Relaxed crystal structures

BaOsCl6 (R-3m), relaxed in r2SCAN+rVV10:
{"group": "R-3m", "cell": {"a": 9.26, "c": 8.154}, "sites": [["Ba", "3a", 0, 0, 0], ["Os", "3b", 0, 0, 0.5], ["Cl", "18h", 0.1171, 0.8829, 0.669]]}

BaSiH6 (R-3m), relaxed in r2SCAN+rVV10:
{"group": "R-3m", "cell": {"a": 6.81, "c": 6.554}, "sites": [["Ba", "3a", 0, 0, 0], ["Si", "3b", 0, 0, 0.5], ["H", "18h", 0.1081, 0.8919, 0.6457]]}

CsPCl6 (R-3m), relaxed in r2SCAN+rVV10:
{"group": "R-3m", "cell": {"a": 9.36, "c": 8.579}, "sites": [["Cs", "3a", 0, 0, 0], ["P", "3b", 0, 0, 0.5], ["Cl", "18h", 0.1087, 0.8913, 0.6454]]}

BaSeCl6 (R-3m), relaxed in r2SCAN+rVV10:
{"group": "R-3m", "cell": {"a": 9.398, "c": 8.227}, "sites": [["Ba", "3a", 0, 0, 0], ["Se", "3b", 0, 0, 0.5], ["Cl", "18h", 0.1178, 0.8822, 0.6767]]}

KSbCl6 (R-3m), relaxed in r2SCAN+rVV10:
{"group": "R-3m", "cell": {"a": 9.649, "c": 8.281}, "sites": [["K", "3a", 0, 0, 0], ["Sb", "3b", 0, 0, 0.5], ["Cl", "18h", 0.1156, 0.8844, 0.6697]]}

RbPCl6 (R-3m), relaxed in r2SCAN+rVV10:
{"group": "R-3m", "cell": {"a": 9.273, "c": 8.181}, "sites": [["Rb", "3a", 0, 0, 0], ["P", "3b", 0, 0, 0.5], ["Cl", "18h", 0.1096, 0.8904, 0.6527]]}

RaSeCl6 (R-3m), relaxed in r2SCAN+rVV10:
{"group": "R-3m", "cell": {"a": 9.438, "c": 8.369}, "sites": [["Ra", "3a", 0, 0, 0], ["Se", "3b", 0, 0, 0.5], ["Cl", "18h", 0.1178, 0.8822, 0.6728]]}

RaRuCl6 (R-3m), relaxed in r2SCAN+rVV10:
{"group": "R-3m", "cell": {"a": 9.287, "c": 8.274}, "sites": [["Ra", "3a", 0, 0, 0], ["Ru", "3b", 0, 0, 0.5], ["Cl", "18h", 0.1171, 0.8829, 0.6653]]}

RaTeCl6 (R-3m), relaxed in r2SCAN+rVV10:
{"group": "R-3m", "cell": {"a": 9.542, "c": 8.782}, "sites": [["Ra", "3a", 0, 0, 0], ["Te", "3b", 0, 0, 0.5], ["Cl", "18h", 0.1209, 0.8791, 0.6785]]}

RaSiCl6 (R-3m), relaxed in r2SCAN:
{"group": "R-3m", "cell": {"a": 9.338, "c": 8.179}, "sites": [["Ra", "3a", 0, 0, 0], ["Si", "3b", 0, 0, 0.5], ["Cl", "18h", 0.1114, 0.8886, 0.659]]}

RaSCl6 (R-3m), relaxed in r2SCAN+rVV10:
{"group": "R-3m", "cell": {"a": 9.339, "c": 8.179}, "sites": [["Ra", "3a", 0, 0, 0], ["S", "3b", 0, 0, 0.5], ["Cl", "18h", 0.1159, 0.8841, 0.6685]]}
